Relaxed surfaces of Hf5B8SnPb (P3m1)

Miller indices refer to the conventional cell with roughly a = 3.2 Å, c = 21.9 Å. A slab's termination, or an adsorbate's site, needn't be the most stable one. Unless it was free, the lattice is the bulk crystal's, which may come from another functional.

A (0001) slab (8 B, 5 Hf, 1 Pb and 1 Sn atoms), relaxed in PBEsol with the first 9 atoms held:
15
Lattice="3.1576 0 0 -1.5788 2.7345 0 0 0 33.6153" pbc="T T F"
B 1.579 0.912 11.708
B 0 1.823 11.711
Hf 0 0 13.43
B 1.579 0.912 15.147
B 0 1.823 15.147
Hf 0 0 16.865
B 1.579 0.912 18.584
B 0 1.823 18.583
Hf 0 0 20.3
Pb 0 1.823 7.364
Hf 0 0 10.059
B 1.579 0.912 22.024
B 0 1.823 22.015
Hf 0 0 23.672
Sn 0 1.823 26.26
